Relaxed structures: Y3CuGa2Al3

In Y3CuGa2Al3, every Ga atom was replaced by Si, Zn or In. Each began in the structure of Y3CuGa2Al3, and the atoms and the lattice relaxed within its symmetry.

Y3CuGa2Al3 (P-62m), relaxed in BLYP (VASP):
{"group": "P-62m", "cell": {"a": 7.083, "c": 4.322}, "sites": [["Al", "3g", 0, 0.7651, 0.5], ["Cu", "1a", 0, 0, 0], ["Ga", "2d", "1/3", "2/3", 0.5], ["Y", "3f", 0, 0.4087, 0]]}

Y3CuGa2Al3 (P-62m), relaxed in MS0 (VASP):
{"group": "P-62m", "cell": {"a": 6.973, "c": 4.226}, "sites": [["Al", "3g", 0, 0.7651, 0.5], ["Cu", "1a", 0, 0, 0], ["Ga", "2d", "1/3", "2/3", 0.5], ["Y", "3f", 0, 0.4098, 0]]}

Y3CuGa2Al3 (P-62m), relaxed in SCAN (GPAW):
{"group": "P-62m", "cell": {"a": 6.953, "c": 4.228}, "sites": [["Al", "3g", 0, 0.7657, 0.5], ["Cu", "1a", 0, 0, 0], ["Ga", "2d", "1/3", "2/3", 0.5], ["Y", "3f", 0, 0.4101, 0]]}

Y3CuGa2Al3 (P-62m), relaxed in HSE06 (our DFT code):
{"group": "P-62m", "cell": {"a": 6.947, "c": 4.286}, "sites": [["Al", "3g", 0, 0.764, 0.5], ["Cu", "1a", 0, 0, 0], ["Ga", "2d", "1/3", "2/3", 0.5], ["Y", "3f", 0, 0.4122, 0]]}

Y3CuGa2Al3 (P-62m), relaxed in LDA (SIESTA):
{"group": "P-62m", "cell": {"a": 6.83, "c": 4.17}, "sites": [["Al", "3g", 0, 0.764, 0.5], ["Cu", "1a", 0, 0, 0], ["Ga", "2d", "1/3", "2/3", 0.5], ["Y", "3f", 0, 0.4105, 0]]}

Y3CuSi2Al3 (P-62m), relaxed in PBEsol (our DFT code):
{"group": "P-62m", "cell": {"a": 6.869, "c": 4.12}, "sites": [["Al", "3g", 0, 0.7631, 0.5], ["Cu", "1a", 0, 0, 0], ["Si", "2d", "1/3", "2/3", 0.5], ["Y", "3f", 0, 0.4063, 0]]}

Y3CuSi2Al3 (P-62m), relaxed in BLYP (VASP):
{"group": "P-62m", "cell": {"a": 7.056, "c": 4.212}, "sites": [["Al", "3g", 0, 0.7641, 0.5], ["Cu", "1a", 0, 0, 0], ["Si", "2d", "1/3", "2/3", 0.5], ["Y", "3f", 0, 0.4036, 0]]}

Y3CuSi2Al3 (P-62m), relaxed in MS0 (VASP):
{"group": "P-62m", "cell": {"a": 6.907, "c": 4.17}, "sites": [["Al", "3g", 0, 0.7636, 0.5], ["Cu", "1a", 0, 0, 0], ["Si", "2d", "1/3", "2/3", 0.5], ["Y", "3f", 0, 0.4055, 0]]}

Y3CuSi2Al3 (P-62m), relaxed in SCAN (GPAW):
{"group": "P-62m", "cell": {"a": 6.909, "c": 4.15}, "sites": [["Al", "3g", 0, 0.7646, 0.5], ["Cu", "1a", 0, 0, 0], ["Si", "2d", "1/3", "2/3", 0.5], ["Y", "3f", 0, 0.4054, 0]]}

Y3CuSi2Al3 (P-62m), relaxed in HSE06 (our DFT code):
{"group": "P-62m", "cell": {"a": 6.922, "c": 4.161}, "sites": [["Al", "3g", 0, 0.763, 0.5], ["Cu", "1a", 0, 0, 0], ["Si", "2d", "1/3", "2/3", 0.5], ["Y", "3f", 0, 0.4061, 0]]}

Y3CuZn2Al3 (P-62m), relaxed in PBEsol (our DFT code) (doubtful: two programs disagree under PBEsol):
{"group": "P-62m", "cell": {"a": 6.921, "c": 4.166}, "sites": [["Al", "3g", 0, 0.765, 0.5], ["Cu", "1a", 0, 0, 0], ["Y", "3f", 0, 0.4113, 0], ["Zn", "2d", "1/3", "2/3", 0.5]]}

Y3CuZn2Al3 (P-62m), relaxed in BLYP (VASP):
{"group": "P-62m", "cell": {"a": 7.085, "c": 4.298}, "sites": [["Al", "3g", 0, 0.7657, 0.5], ["Cu", "1a", 0, 0, 0], ["Y", "3f", 0, 0.4099, 0], ["Zn", "2d", "1/3", "2/3", 0.5]]}

Y3CuZn2Al3 (P-62m), relaxed in MS0 (VASP):
{"group": "P-62m", "cell": {"a": 7.032, "c": 4.142}, "sites": [["Al", "3g", 0, 0.7661, 0.5], ["Cu", "1a", 0, 0, 0], ["Y", "3f", 0, 0.4099, 0], ["Zn", "2d", "1/3", "2/3", 0.5]]}

Y3CuZn2Al3 (P-62m), relaxed in SCAN (GPAW):
{"group": "P-62m", "cell": {"a": 6.976, "c": 4.166}, "sites": [["Al", "3g", 0, 0.7643, 0.5], ["Cu", "1a", 0, 0, 0], ["Y", "3f", 0, 0.4121, 0], ["Zn", "2d", "1/3", "2/3", 0.5]]}

Y3CuZn2Al3 (P-62m), relaxed in HSE06 (our DFT code):
{"group": "P-62m", "cell": {"a": 6.98, "c": 4.265}, "sites": [["Al", "3g", 0, 0.7662, 0.5], ["Cu", "1a", 0, 0, 0], ["Y", "3f", 0, 0.4114, 0], ["Zn", "2d", "1/3", "2/3", 0.5]]}

Y3CuIn2Al3 (P-62m), relaxed in PBEsol (our DFT code):
{"group": "P-62m", "cell": {"a": 7.153, "c": 4.3}, "sites": [["Al", "3g", 0, 0.7734, 0.5], ["Cu", "1a", 0, 0, 0], ["In", "2d", "1/3", "2/3", 0.5], ["Y", "3f", 0, 0.3965, 0]]}

Y3CuIn2Al3 (P-62m), relaxed in BLYP (VASP):
{"group": "P-62m", "cell": {"a": 7.376, "c": 4.405}, "sites": [["Al", "3g", 0, 0.7751, 0.5], ["Cu", "1a", 0, 0, 0], ["In", "2d", "1/3", "2/3", 0.5], ["Y", "3f", 0, 0.3902, 0]]}

Y3CuIn2Al3 (P-62m), relaxed in MS0 (VASP):
{"group": "P-62m", "cell": {"a": 7.212, "c": 4.334}, "sites": [["Al", "3g", 0, 0.774, 0.5], ["Cu", "1a", 0, 0, 0], ["In", "2d", "1/3", "2/3", 0.5], ["Y", "3f", 0, 0.3957, 0]]}

Y3CuIn2Al3 (P-62m), relaxed in SCAN (GPAW):
{"group": "P-62m", "cell": {"a": 7.192, "c": 4.318}, "sites": [["Al", "3g", 0, 0.7739, 0.5], ["Cu", "1a", 0, 0, 0], ["In", "2d", "1/3", "2/3", 0.5], ["Y", "3f", 0, 0.3962, 0]]}

Y3CuIn2Al3 (P-62m), relaxed in HSE06 (our DFT code):
{"group": "P-62m", "cell": {"a": 7.191, "c": 4.387}, "sites": [["Al", "3g", 0, 0.773, 0.5], ["Cu", "1a", 0, 0, 0], ["In", "2d", "1/3", "2/3", 0.5], ["Y", "3f", 0, 0.3995, 0]]}

Y3CuIn2Al3 (P-62m), relaxed in LDA (SIESTA):
{"group": "P-62m", "cell": {"a": 7.085, "c": 4.253}, "sites": [["Al", "3g", 0, 0.7729, 0.5], ["Cu", "1a", 0, 0, 0], ["In", "2d", "1/3", "2/3", 0.5], ["Y", "3f", 0, 0.396, 0]]}

Y3CuSi2Al3 (P-62m), held on the lattice of Y3CuGa2Al3, relaxed in r2SCAN (our DFT code):
{"group": "P-62m", "cell": {"a": 6.939, "c": 4.263}, "sites": [["Al", "3g", 0, 0.7645, 0.5], ["Cu", "1a", 0, 0, 0], ["Si", "2d", "1/3", "2/3", 0.5], ["Y", "3f", 0, 0.406, 0]]}

Y3CuSi2Al3 (P-62m), held on the lattice of Y3CuGa2Al3, relaxed in PBEsol (our DFT code):
{"group": "P-62m", "cell": {"a": 6.901, "c": 4.21}, "sites": [["Al", "3g", 0, 0.7631, 0.5], ["Cu", "1a", 0, 0, 0], ["Si", "2d", "1/3", "2/3", 0.5], ["Y", "3f", 0, 0.4065, 0]]}

Y3CuSi2Al3 (P-62m), held on the lattice of Y3CuGa2Al3, relaxed in BLYP (VASP):
{"group": "P-62m", "cell": {"a": 7.083, "c": 4.322}, "sites": [["Al", "3g", 0, 0.7636, 0.5], ["Cu", "1a", 0, 0, 0], ["Si", "2d", "1/3", "2/3", 0.5], ["Y", "3f", 0, 0.4037, 0]]}

Y3CuSi2Al3 (P-62m), held on the lattice of Y3CuGa2Al3, relaxed in MS0 (VASP):
{"group": "P-62m", "cell": {"a": 6.974, "c": 4.225}, "sites": [["Al", "3g", 0, 0.7641, 0.5], ["Cu", "1a", 0, 0, 0], ["Si", "2d", "1/3", "2/3", 0.5], ["Y", "3f", 0, 0.4049, 0]]}

Y3CuSi2Al3 (P-62m), held on the lattice of Y3CuGa2Al3, relaxed in SCAN (GPAW):
{"group": "P-62m", "cell": {"a": 6.953, "c": 4.228}, "sites": [["Al", "3g", 0, 0.7648, 0.5], ["Cu", "1a", 0, 0, 0], ["Si", "2d", "1/3", "2/3", 0.5], ["Y", "3f", 0, 0.4053, 0]]}

Y3CuSi2Al3 (P-62m), held on the lattice of Y3CuGa2Al3, relaxed in HSE06 (our DFT code):
{"group": "P-62m", "cell": {"a": 6.947, "c": 4.286}, "sites": [["Al", "3g", 0, 0.7625, 0.5], ["Cu", "1a", 0, 0, 0], ["Si", "2d", "1/3", "2/3", 0.5], ["Y", "3f", 0, 0.4068, 0]]}
